Relaxed structures from a DFT study of these cases:
- the reaction Zr(Me2amd)* + F* + H(Me2amd)(g) → Zr(Me2amd)2* + HF(g) (Me2amd = N,N'-dimethylacetamidinate) at a top Zr atom (originally bonded to already come out onto the surface, 6.4 Å from its site, and has 6 F) on fluorinated monoclinic ZrO2(-111), with 18.0 F per nm²
- the reaction Zr(Me2amd)2* + 2 F* → Zr vacancy + ZrF2(Me2amd)2(g) (Me2amd = N,N'-dimethylacetamidinate) at a top Zr atom (originally bonded to already come out onto the surface, 6.4 Å from its site, and has 6 F) on fluorinated monoclinic ZrO2(-111), with 18.0 F per nm²
- the reaction Zr* + 4 F* → Zr vacancy + ZrF4(g) at a top Zr atom (originally bonded to already come out onto the surface, 6.4 Å from its site, and has 6 F) on fluorinated monoclinic ZrO2(-111), with 18.0 F per nm²
- the reaction Zr* + 4 F* + 2 H(Me2amd)(g) → Zr vacancy + ZrF2(Me2amd)2(g) + 2 HF(g) (Me2amd = N,N'-dimethylacetamidinate) at a top Zr atom (originally bonded to already come out onto the surface, 6.4 Å from its site, and has 6 F) on fluorinated monoclinic ZrO2(-111), with 18.0 F per nm²
- a top Zr atom (originally bonded to already come out onto the surface, 6.4 Å from its site, and has 6 F) carrying 1 Me2amd (the surface has 1 F fewer; Me2amd = N,N'-dimethylacetamidinate) on fluorinated monoclinic ZrO2(-111), with 18.0 F per nm²
- a top Zr atom (originally bonded to already come out onto the surface, 6.4 Å from its site, and has 6 F) carrying 2 Me2amd (the surface has 2 F fewer; Me2amd = N,N'-dimethylacetamidinate) on fluorinated monoclinic ZrO2(-111), with 18.0 F per nm²

They can include metastable forms and reference structures, such as a clean host or a free molecule. Learned potentials proposed many of the starting structures, and made any amorphous part.

A slab (C8F46H18N4O48Zr36), relaxed in r2SCAN+rVV10 with the first 48 atoms held:
160
Lattice="11.9703 0 0 -4.9808 11.1149 0 0 0 30" pbc="T T F"
F 9.416 1.998 6.005
F 3.769 5.708 6.004
F -1.879 9.416 6
F 6.556 1.361 6.582
F 0.907 5.067 6.582
F 7.224 8.771 6.582
F 2.499 2.951 6.812
F 8.819 6.657 6.812
F 3.168 10.36 6.813
F -0.054 2.424 6.918
F 6.268 6.127 6.92
F 0.618 9.832 6.919
F 1.662 0.015 7.116
F 7.983 3.722 7.116
F 2.332 7.427 7.116
F 10.669 0.321 7.457
F 5.018 4.027 7.457
F -0.633 7.733 7.457
Zr 9.733 2.516 7.792
Zr 4.082 6.221 7.793
Zr -1.568 9.925 7.79
O 4.276 0.652 7.855
O -1.375 4.358 7.854
O 4.945 8.062 7.856
Zr 6.382 0.217 8.083
Zr 0.73 3.923 8.081
Zr 7.05 7.628 8.082
Zr 3.832 2.529 8.253
Zr -1.818 6.235 8.253
Zr 4.502 9.94 8.254
F 8.421 0.907 8.529
F 2.77 4.612 8.528
F -2.88 8.319 8.529
Zr 0.496 0.382 8.725
Zr 6.815 4.087 8.724
Zr 1.165 7.793 8.724
F 1.828 2.098 8.913
F 8.149 5.802 8.914
F 2.499 9.507 8.915
O 5.924 2.207 8.965
O 0.273 5.912 8.964
O 6.593 9.617 8.966
O -0.662 2.122 9.224
O 5.658 5.827 9.225
O 0.008 9.533 9.225
O 8.57 3.279 9.473
O 2.92 6.984 9.473
O -2.73 10.69 9.473
O 3.828 2.981 10.206
O -1.807 6.614 10.21
O 4.529 10.388 10.173
O 6.594 0.247 10.489
O 0.989 3.92 10.52
O 7.363 7.647 10.514
O 0.238 0.273 10.811
O 6.54 4.017 10.841
O 0.889 7.706 10.84
Zr 5.491 2.05 11.148
Zr -0.059 5.701 11.126
Zr 6.237 9.41 11.103
O 4.937 7.866 11.211
Zr -0.321 2.292 11.331
Zr 6.048 6.07 11.348
O 4.205 0.469 11.366
Zr 0.367 9.777 11.368
O 9.657 1.736 11.508
Zr 8.594 3.569 11.544
O -1.346 4.107 11.509
Zr 2.969 7.259 11.534
O 4.103 5.454 11.601
O -1.597 9.162 11.607
Zr -2.719 10.965 11.569
Zr 8.371 0.173 11.653
Zr 2.774 3.886 11.803
Zr -2.871 7.56 11.757
O 2.435 9.354 12.004
O 1.735 1.967 12.106
O 8.128 5.62 12.065
O 7.253 1.984 12.324
O 1.713 5.682 12.331
O -4.006 9.381 12.403
O -1.128 6.644 12.64
O 5.129 10.316 12.602
O 4.441 2.931 12.724
O -0.41 1.42 13.355
O 6.159 6.46 13.413
O 0.518 10.186 13.436
O 8.71 3.687 13.639
O 3.504 7.684 13.552
O 8.15 0.13 13.814
O -2.498 11.093 13.77
O -3.173 7.364 13.917
O 2.315 3.687 13.994
F 0.945 7.57 13.975
Zr 2.319 9.298 14.144
Zr 1.38 1.776 14.239
F 6.328 3.881 14.211
Zr 7.848 5.474 14.23
F 0.032 5.047 14.301
Zr 10.36 0.01 14.375
Zr 7.708 2.1 14.518
F 6.363 8.926 14.527
F 5.597 1.466 14.583
Zr -1.091 6.907 14.595
Zr -3.429 9.313 14.731
Zr 4.335 3.422 14.754
O 4.017 5.403 14.867
Zr 1.924 5.698 14.901
O -1.365 8.858 14.905
Zr 4.963 7.231 15.004
Zr -0.62 10.798 15.19
O 9.583 1.584 15.318
F 4.148 9.523 15.304
F -4.694 11.045 15.301
F 3.251 1.734 15.411
F -2.405 5.626 15.516
F 0.486 2.532 15.765
F 6.675 6.025 15.792
F 2.75 7.418 15.82
F 1.17 9.688 15.781
F 8.055 3.546 16.048
F 0.283 6.63 16.109
F -2.469 10.553 16.202
F 7.343 1.247 16.406
F 8.133 8.388 16.371
F 5.114 3.336 16.506
F 2.03 4.672 16.502
F 5.166 7.691 16.864
F 4.808 0.257 16.951
Zr 9.156 1.98 17.372
H -0.371 4.562 17.583
H 3.48 9.01 17.841
H -1.576 5.8 17.935
H 2.231 10.26 17.931
H 1.129 0.651 17.97
N 11.023 1.033 18.048
N 4.158 11.006 17.976
H 0.662 2.335 18.185
C -1.145 4.859 18.289
C 3.21 9.962 18.304
N 9.845 3.801 18.393
H 6.948 9.522 18.406
C 5.437 11 18.359
C 0.41 1.314 18.462
H 7.664 5.817 18.493
H 6.019 1.976 18.772
H 5.958 3.728 18.769
N 7.893 2.86 18.891
C 8.633 3.98 18.907
C 6.124 9.866 19.038
C 6.476 2.868 19.199
H 5.45 9.031 19.204
H -0.659 5.044 19.253
C 8.107 5.303 19.354
H 3.132 9.817 19.387
H 0.531 1.209 19.546
H 8.905 5.931 19.745
H 6.556 10.196 19.985
H 7.331 5.183 20.107
H 6.315 2.854 20.282

A slab (C8F46H18N4O48Zr36), relaxed in r2SCAN+rVV10 with the first 48 atoms held:
160
Lattice="11.9703 0 0 -4.9808 11.1149 0 0 0 30" pbc="T T F"
F 9.416 1.998 6.005
F 3.769 5.708 6.004
F -1.879 9.416 6
F 6.556 1.361 6.582
F 0.907 5.067 6.582
F 7.224 8.771 6.582
F 2.499 2.951 6.812
F 8.819 6.657 6.812
F 3.168 10.36 6.813
F -0.054 2.424 6.918
F 6.268 6.127 6.92
F 0.618 9.832 6.919
F 1.662 0.015 7.116
F 7.983 3.722 7.116
F 2.332 7.427 7.116
F 10.669 0.321 7.457
F 5.018 4.027 7.457
F -0.633 7.733 7.457
Zr 9.733 2.516 7.792
Zr 4.082 6.221 7.793
Zr -1.568 9.925 7.79
O 4.276 0.652 7.855
O -1.375 4.358 7.854
O 4.945 8.062 7.856
Zr 6.382 0.217 8.083
Zr 0.73 3.923 8.081
Zr 7.05 7.628 8.082
Zr 3.832 2.529 8.253
Zr -1.818 6.235 8.253
Zr 4.502 9.94 8.254
F 8.421 0.907 8.529
F 2.77 4.612 8.528
F -2.88 8.319 8.529
Zr 0.496 0.382 8.725
Zr 6.815 4.087 8.724
Zr 1.165 7.793 8.724
F 1.828 2.098 8.913
F 8.149 5.802 8.914
F 2.499 9.507 8.915
O 5.924 2.207 8.965
O 0.273 5.912 8.964
O 6.593 9.617 8.966
O -0.662 2.122 9.224
O 5.658 5.827 9.225
O 0.008 9.533 9.225
O 8.57 3.279 9.473
O 2.92 6.984 9.473
O -2.73 10.69 9.473
O 3.839 2.963 10.205
O -1.807 6.62 10.202
O 4.518 10.375 10.191
O 6.627 0.23 10.523
O 0.988 3.927 10.536
O 7.335 7.661 10.508
O 0.247 0.287 10.818
O 6.537 4.008 10.845
O 0.896 7.711 10.836
Zr -0.095 5.697 11.119
Zr 6.227 9.446 11.145
Zr 5.52 2.034 11.159
O 4.223 0.465 11.35
Zr 6.043 6.078 11.337
O 4.928 7.879 11.283
Zr -0.319 2.293 11.351
Zr 0.385 9.779 11.375
O 9.659 1.748 11.519
O -1.366 4.115 11.49
Zr 2.978 7.269 11.488
Zr 8.582 3.571 11.558
O 4.086 5.441 11.559
O -1.575 9.162 11.59
Zr -2.701 10.957 11.568
Zr 8.416 0.162 11.724
Zr -2.885 7.585 11.743
Zr 2.804 3.856 11.773
O 8.094 5.657 12.032
O 1.773 1.962 12.1
O 2.476 9.317 12.062
O 1.714 5.693 12.325
O 7.266 1.974 12.35
O -3.988 9.381 12.39
O -1.163 6.649 12.623
O 4.462 2.929 12.732
O 5.193 10.355 12.662
O -0.391 1.513 13.372
O 6.048 6.384 13.418
O 0.533 10.215 13.435
O 8.618 3.769 13.639
O 3.311 7.386 13.582
O -2.442 11.073 13.755
O 8.149 0.104 13.876
O -3.179 7.358 13.889
F 0.836 7.636 13.88
O 2.355 3.748 13.982
F 0.056 5.032 14.102
Zr 1.4 1.757 14.211
Zr 7.792 5.528 14.189
Zr 2.282 9.266 14.173
F 6.295 3.895 14.327
Zr 10.308 0.127 14.524
Zr 1.996 5.861 14.48
F 5.589 1.476 14.639
Zr 7.69 2.114 14.563
Zr -1.107 6.839 14.585
F 6.471 8.757 14.627
Zr 4.327 3.414 14.791
Zr -3.421 9.278 14.776
O -1.341 8.799 14.915
F 4.206 9.297 15.043
O 9.608 1.843 15.146
O 3.904 5.384 15.133
Zr 4.938 7.214 15.083
Zr -0.629 10.779 15.18
F -4.615 11.061 15.175
F 3.258 1.719 15.384
F -2.433 5.573 15.467
F 0.756 2.618 15.815
F 6.658 6.072 15.804
F 2.623 7.525 15.769
F 1.128 9.664 15.791
F 0.455 6.368 15.956
F 7.89 3.35 16.221
F -2.457 10.531 16.206
F 7.522 0.922 16.289
F -3.669 8.282 16.396
F 4.954 3.286 16.598
F 5.138 10.992 16.563
F 4.797 0.275 16.935
F 5.029 7.602 16.941
Zr 9.23 1.793 17.384
H 8.97 5.361 17.821
H 1.262 1.093 17.853
N 10.25 3.728 17.851
H -1.305 5.799 17.994
N -0.713 1.786 18.131
H 2.536 9.659 18.157
H 7.043 10.982 18.241
C -0.649 3.103 18.322
C -2.063 5.062 18.286
H 4.286 9.498 18.328
C 0.368 0.889 18.453
H 1.438 3.347 18.64
H 7.144 4.276 18.642
N 8.557 0.269 18.832
H 0.497 4.843 18.845
C 3.4 9.947 18.769
H 5.865 3.104 18.894
H 5.573 0.461 19.041
N 7.847 2.353 18.98
C 0.5 3.767 19.007
C 7.583 1.071 19.248
C 6.869 3.393 19.215
H -2.192 5.124 19.373
H 0.645 0.944 19.511
C 6.303 0.596 19.845
H 3.271 9.52 19.768
H 0.458 3.575 20.082
H 6.84 3.675 20.274
H 1.455 10.754 20.346
H 5.904 1.326 20.547

A slab (C8F46H18N4O48Zr36), relaxed in r2SCAN+rVV10 with the first 48 atoms held:
160
Lattice="11.9703 0 0 -4.9808 11.1149 0 0 0 30" pbc="T T F"
F 9.416 1.998 6.005
F 3.769 5.708 6.004
F -1.879 9.416 6
F 6.556 1.361 6.582
F 0.907 5.067 6.582
F 7.224 8.771 6.582
F 2.499 2.951 6.812
F 8.819 6.657 6.812
F 3.168 10.36 6.813
F -0.054 2.424 6.918
F 6.268 6.127 6.92
F 0.618 9.832 6.919
F 1.662 0.015 7.116
F 7.983 3.722 7.116
F 2.332 7.427 7.116
F 10.669 0.321 7.457
F 5.018 4.027 7.457
F -0.633 7.733 7.457
Zr 9.733 2.516 7.792
Zr 4.082 6.221 7.793
Zr -1.568 9.925 7.79
O 4.276 0.652 7.855
O -1.375 4.358 7.854
O 4.945 8.062 7.856
Zr 6.382 0.217 8.083
Zr 0.73 3.923 8.081
Zr 7.05 7.628 8.082
Zr 3.832 2.529 8.253
Zr -1.818 6.235 8.253
Zr 4.502 9.94 8.254
F 8.421 0.907 8.529
F 2.77 4.612 8.528
F -2.88 8.319 8.529
Zr 0.496 0.382 8.725
Zr 6.815 4.087 8.724
Zr 1.165 7.793 8.724
F 1.828 2.098 8.913
F 8.149 5.802 8.914
F 2.499 9.507 8.915
O 5.924 2.207 8.965
O 0.273 5.912 8.964
O 6.593 9.617 8.966
O -0.662 2.122 9.224
O 5.658 5.827 9.225
O 0.008 9.533 9.225
O 8.57 3.279 9.473
O 2.92 6.984 9.473
O -2.73 10.69 9.473
O 3.829 2.973 10.203
O -1.801 6.617 10.204
O 4.53 10.383 10.192
O 6.611 0.243 10.501
O 0.989 3.923 10.534
O 7.353 7.666 10.513
O 0.234 0.272 10.816
O 6.539 4.012 10.838
O 0.892 7.705 10.841
Zr 5.489 2.045 11.14
Zr -0.061 5.702 11.131
O 4.927 7.879 11.225
Zr 6.223 9.433 11.151
Zr -0.321 2.289 11.346
Zr 6.042 6.081 11.324
O 4.215 0.463 11.355
Zr 0.381 9.779 11.369
O 9.654 1.743 11.517
Zr 8.6 3.578 11.531
O -1.352 4.111 11.499
Zr 2.966 7.258 11.531
O 4.092 5.452 11.57
O -1.583 9.156 11.594
Zr -2.709 10.955 11.554
Zr 8.402 0.153 11.685
Zr -2.869 7.567 11.738
Zr 2.781 3.882 11.8
O 8.121 5.637 12.022
O 2.44 9.348 12.023
O 1.75 1.942 12.074
O 7.254 1.976 12.317
O 1.712 5.683 12.355
O -3.992 9.38 12.412
O -1.144 6.627 12.639
O 4.445 2.926 12.727
O 5.181 10.359 12.692
O -0.418 1.496 13.386
O 6.122 6.444 13.379
O 0.522 10.191 13.445
O 8.639 3.727 13.629
O 3.463 7.647 13.553
O -2.447 11.077 13.75
O 8.133 0.119 13.836
O -3.178 7.355 13.893
O 2.309 3.671 13.96
F 0.896 7.572 13.958
Zr 1.414 1.742 14.196
F 6.289 3.892 14.239
Zr 7.807 5.514 14.171
Zr 2.3 9.276 14.167
F 0.018 5.022 14.28
Zr 7.642 2.098 14.429
Zr 10.31 0.141 14.524
F 5.565 1.476 14.6
Zr -1.119 6.871 14.603
F 6.403 8.808 14.613
Zr -3.426 9.291 14.716
Zr 4.304 3.429 14.77
O 4.004 5.406 14.822
Zr 1.916 5.72 14.819
O -1.366 8.831 14.902
Zr 4.945 7.234 15
O 9.504 1.78 15.216
Zr -0.628 10.778 15.186
F -4.645 11.015 15.184
F 4.166 9.486 15.295
F 3.25 1.722 15.411
F -2.455 5.587 15.507
F 0.631 2.431 15.812
F 6.686 6.061 15.763
F 2.663 7.464 15.774
F 1.136 9.664 15.803
F 7.849 3.429 16.136
F 0.257 6.574 16.097
F -2.47 10.544 16.192
F 7.378 0.952 16.274
F 2.077 4.67 16.419
F 8.211 8.358 16.376
F 5.051 3.327 16.551
F 4.956 7.367 16.913
F 4.785 0.278 16.955
N 10.393 0.272 17.264
Zr 8.844 1.99 17.354
H 6.273 9.436 17.467
H 4.526 9.517 17.574
H 0.548 3.683 17.745
C 11.282 1.135 17.841
C 5.439 10.035 17.842
N 10.875 2.387 17.883
H -4.087 10.821 18.103
H 1.384 1.408 18.175
H 6.364 4.581 18.208
H 7.984 5.268 18.274
C 0.603 0.695 18.444
C -0.287 3.467 18.412
H -0.905 4.361 18.49
H 1.363 10.807 18.615
N 7.913 3.271 18.849
C 7.297 4.587 18.775
H 5.176 1.98 18.866
H 5.504 10.069 18.934
H 2.935 10.092 18.995
N 7.909 1.055 19.072
C 2.249 10.895 19.25
C 7.23 2.201 19.26
H 0.097 3.227 19.408
H 0.522 0.684 19.535
C 5.813 2.242 19.718
H 7.109 4.981 19.778
H 5.533 3.232 20.065
H 1.955 10.756 20.294
H 5.636 1.508 20.503

A slab (C8F46H18N4O48Zr36), relaxed in r2SCAN+rVV10 with the first 48 atoms held:
160
Lattice="11.9703 0 0 -4.9808 11.1149 0 0 0 30" pbc="T T F"
F 9.416 1.998 6.005
F 3.769 5.708 6.004
F -1.879 9.416 6
F 6.556 1.361 6.582
F 0.907 5.067 6.582
F 7.224 8.771 6.582
F 2.499 2.951 6.812
F 8.819 6.657 6.812
F 3.168 10.36 6.813
F -0.054 2.424 6.918
F 6.268 6.127 6.92
F 0.618 9.832 6.919
F 1.662 0.015 7.116
F 7.983 3.722 7.116
F 2.332 7.427 7.116
F 10.669 0.321 7.457
F 5.018 4.027 7.457
F -0.633 7.733 7.457
Zr 9.733 2.516 7.792
Zr 4.082 6.221 7.793
Zr -1.568 9.925 7.79
O 4.276 0.652 7.855
O -1.375 4.358 7.854
O 4.945 8.062 7.856
Zr 6.382 0.217 8.083
Zr 0.73 3.923 8.081
Zr 7.05 7.628 8.082
Zr 3.832 2.529 8.253
Zr -1.818 6.235 8.253
Zr 4.502 9.94 8.254
F 8.421 0.907 8.529
F 2.77 4.612 8.528
F -2.88 8.319 8.529
Zr 0.496 0.382 8.725
Zr 6.815 4.087 8.724
Zr 1.165 7.793 8.724
F 1.828 2.098 8.913
F 8.149 5.802 8.914
F 2.499 9.507 8.915
O 5.924 2.207 8.965
O 0.273 5.912 8.964
O 6.593 9.617 8.966
O -0.662 2.122 9.224
O 5.658 5.827 9.225
O 0.008 9.533 9.225
O 8.57 3.279 9.473
O 2.92 6.984 9.473
O -2.73 10.69 9.473
O 3.832 2.979 10.207
O -1.8 6.614 10.203
O 4.529 10.398 10.188
O 6.623 0.246 10.507
O 0.992 3.92 10.542
O 7.353 7.666 10.51
O 0.238 0.276 10.814
O 6.538 4.016 10.837
O 0.896 7.703 10.844
Zr -0.059 5.697 11.134
Zr 6.225 9.433 11.138
Zr 5.499 2.05 11.16
O 4.92 7.879 11.213
O 4.221 0.461 11.319
Zr -0.325 2.294 11.343
Zr 6.038 6.088 11.323
Zr 0.386 9.785 11.357
O 9.652 1.747 11.512
Zr 8.588 3.571 11.534
O -1.362 4.115 11.499
Zr 2.967 7.252 11.531
Zr -2.7 10.957 11.549
O 4.096 5.449 11.58
O -1.576 9.156 11.586
Zr 8.399 0.169 11.695
Zr -2.86 7.573 11.726
Zr 2.797 3.873 11.811
O 8.106 5.633 12.026
O 2.453 9.352 12.02
O 1.746 1.943 12.091
O 7.271 1.995 12.326
O 1.71 5.671 12.365
O -3.982 9.389 12.402
O -1.138 6.629 12.637
O 4.442 2.898 12.739
O 5.158 10.324 12.666
O -0.432 1.523 13.358
O 6.115 6.507 13.375
O 0.53 10.214 13.423
O 3.415 7.598 13.566
O 2.592 0.004 13.716
O 8.672 3.762 13.69
O 8.156 0.141 13.893
O -3.17 7.366 13.868
O 2.315 3.658 13.979
F 0.893 7.585 13.969
Zr 2.294 9.271 14.136
Zr 1.406 1.748 14.168
F 6.292 3.933 14.231
Zr 7.78 5.566 14.153
F 0.013 5.028 14.292
Zr 10.323 0.053 14.507
Zr 7.765 2.15 14.511
Zr -1.123 6.871 14.603
F 6.398 8.864 14.61
F 5.644 1.479 14.684
Zr -3.398 9.288 14.709
Zr 4.328 3.431 14.82
O 4.018 5.405 14.843
Zr 1.934 5.733 14.798
O -1.336 8.843 14.865
Zr 4.931 7.259 15.042
F -4.536 11.037 14.992
F 4.119 9.419 15.239
Zr -0.617 10.806 15.158
F 3.215 1.728 15.419
O 9.584 1.721 15.355
F -2.487 5.598 15.503
F 0.295 2.307 15.809
F 6.65 6.048 15.768
F 2.696 7.406 15.832
F 1.197 9.741 15.786
F 0.246 6.608 16.096
F 7.299 2.821 16.246
F -2.451 10.538 16.17
F -3.702 8.291 16.324
F 1.99 4.63 16.369
F 5.67 10.952 16.573
F 4.774 3.413 16.679
F 4.824 0.305 16.923
F 5.075 7.621 16.909
Zr 10.615 1.873 17.341
H 7.86 4.847 17.862
H 2.267 10.896 17.881
H -0.094 5.25 18.048
H 9.557 5.24 18.134
H 3.832 10.08 18.055
H 7.358 10.081 18.183
N 8.907 1.019 18.334
N 9.135 3.212 18.281
H 6.249 1.839 18.411
N 0.044 3.211 18.436
C 3.207 10.884 18.443
N 0.277 1.019 18.454
C 8.744 4.593 18.457
H -3.041 10.823 18.456
C 8.328 2.203 18.583
C -4.093 10.856 18.745
C 0.8 2.198 18.821
H 2.859 2.688 18.813
C 0.32 4.581 18.799
H 1.39 4.788 18.844
C 6.94 2.322 19.107
H 6.636 3.358 19.225
C 2.105 2.347 19.531
H 8.533 4.825 19.506
H 2.968 10.65 19.486
H -0.134 4.831 19.766
H -4.177 10.611 19.81
H 2.438 1.404 19.956
H 6.863 1.8 20.064
H 2.037 3.098 20.317

A slab (C8F46H18N4O48Zr36), relaxed in r2SCAN+rVV10 with the first 48 atoms held:
160
Lattice="11.9703 0 0 -4.9808 11.1149 0 0 0 30" pbc="T T F"
F 9.416 1.998 6.005
F 3.769 5.708 6.004
F -1.879 9.416 6
F 6.556 1.361 6.582
F 0.907 5.067 6.582
F 7.224 8.771 6.582
F 2.499 2.951 6.812
F 8.819 6.657 6.812
F 3.168 10.36 6.813
F -0.054 2.424 6.918
F 6.268 6.127 6.92
F 0.618 9.832 6.919
F 1.662 0.015 7.116
F 7.983 3.722 7.116
F 2.332 7.427 7.116
F 10.669 0.321 7.457
F 5.018 4.027 7.457
F -0.633 7.733 7.457
Zr 9.733 2.516 7.792
Zr 4.082 6.221 7.793
Zr -1.568 9.925 7.79
O 4.276 0.652 7.855
O -1.375 4.358 7.854
O 4.945 8.062 7.856
Zr 6.382 0.217 8.083
Zr 0.73 3.923 8.081
Zr 7.05 7.628 8.082
Zr 3.832 2.529 8.253
Zr -1.818 6.235 8.253
Zr 4.502 9.94 8.254
F 8.421 0.907 8.529
F 2.77 4.612 8.528
F -2.88 8.319 8.529
Zr 0.496 0.382 8.725
Zr 6.815 4.087 8.724
Zr 1.165 7.793 8.724
F 1.828 2.098 8.913
F 8.149 5.802 8.914
F 2.499 9.507 8.915
O 5.924 2.207 8.965
O 0.273 5.912 8.964
O 6.593 9.617 8.966
O -0.662 2.122 9.224
O 5.658 5.827 9.225
O 0.008 9.533 9.225
O 8.57 3.279 9.473
O 2.92 6.984 9.473
O -2.73 10.69 9.473
O 3.841 2.95 10.208
O -1.814 6.639 10.209
O 4.529 10.408 10.197
O 6.67 0.241 10.535
O 1.002 3.937 10.544
O 7.34 7.634 10.557
O 0.225 0.302 10.83
O 6.551 4.006 10.82
O 0.899 7.705 10.847
Zr 5.551 2.022 11.134
Zr -0.114 5.743 11.167
O 4.909 7.872 11.248
Zr 6.222 9.434 11.155
O 4.251 0.463 11.296
Zr -0.261 2.356 11.296
Zr 6.035 6.076 11.345
O -1.396 4.143 11.37
Zr 0.395 9.782 11.351
Zr 8.612 3.541 11.488
Zr 2.968 7.253 11.517
Zr -2.689 10.959 11.538
O 9.755 1.748 11.627
O 4.068 5.439 11.569
O -1.57 9.146 11.567
Zr 8.457 0.153 11.78
Zr 2.799 3.845 11.806
Zr -2.844 7.573 11.801
O 2.474 9.323 12.043
O 1.752 1.896 12.09
O 8.095 5.559 12.102
O 7.34 2.001 12.337
O 1.672 5.665 12.38
O -3.975 9.395 12.367
O 4.543 2.949 12.698
O -1.162 6.61 12.703
O 5.147 10.288 12.69
F -0.191 2.664 13.418
O 6.049 6.466 13.392
O 0.488 10.126 13.4
O 2.688 0.035 13.635
O 3.268 7.445 13.624
F 8.824 3.709 13.697
O 2.439 3.691 13.94
O -3.25 7.433 13.92
O 8.094 0.031 13.978
Zr 7.682 5.561 14.187
F 0.782 7.567 14.191
Zr 2.177 9.219 14.152
O 0.18 0.146 14.333
Zr 1.488 1.679 14.252
Zr 7.56 2.034 14.641
O 6.546 3.879 14.625
F 0.048 5.242 14.624
Zr 2.071 5.724 14.565
F 6.26 8.843 14.635
Zr -3.545 9.473 14.649
Zr 4.576 3.351 14.708
Zr 5.231 10.873 14.718
O 5.668 1.44 14.781
F 9.749 1.717 14.842
Zr -1.258 6.983 14.781
O 4.125 5.349 14.908
O -1.488 8.985 14.907
Zr -0.638 10.877 15.136
Zr 4.87 7.193 15.185
F 3.323 1.742 15.315
F 3.972 9.235 15.345
F 9.362 5.529 15.461
F 6.717 6.319 15.817
F 1.176 9.816 15.805
F 2.604 7.253 15.897
F -2.818 10.918 15.985
F 1.033 2.39 16.12
F -3.832 8.587 16.333
F 1.899 4.822 16.381
F 7.806 2.045 16.539
F -0.482 6.955 16.554
F 5.601 10.771 16.598
H -1.208 3.504 16.835
F 4.069 3.488 16.768
F 4.486 0.052 17.03
F 4.899 7.416 17.073
Zr 2.187 3.207 17.836
H -1.696 4.884 17.817
C -1.219 3.904 17.852
H -4.185 10.684 18.236
N 0.134 3.961 18.35
H -0.339 0.88 18.533
H 10.138 3.229 18.458
H 5.586 1.375 18.591
C 0.583 0.424 18.886
N 1.636 1.413 18.86
H 0.285 7.02 18.929
H -1.99 10.144 18.943
H 5.549 3.094 18.976
N 3.691 2.185 19.084
C 0.649 4.941 19.051
C 2.899 1.129 19.213
C 5.128 2.125 19.24
N 1.971 4.738 19.275
H 2.868 6.659 19.313
H -1.127 6.088 19.43
C -0.049 6.168 19.527
C -1.665 10.889 19.67
H -0.588 10.818 19.793
H 0.413 0.054 19.902
C 2.818 5.733 19.894
H 3.829 5.333 19.97
H 5.404 1.914 20.278
H 0.209 6.365 20.569
H -2.158 10.662 20.619
H 2.481 5.973 20.908
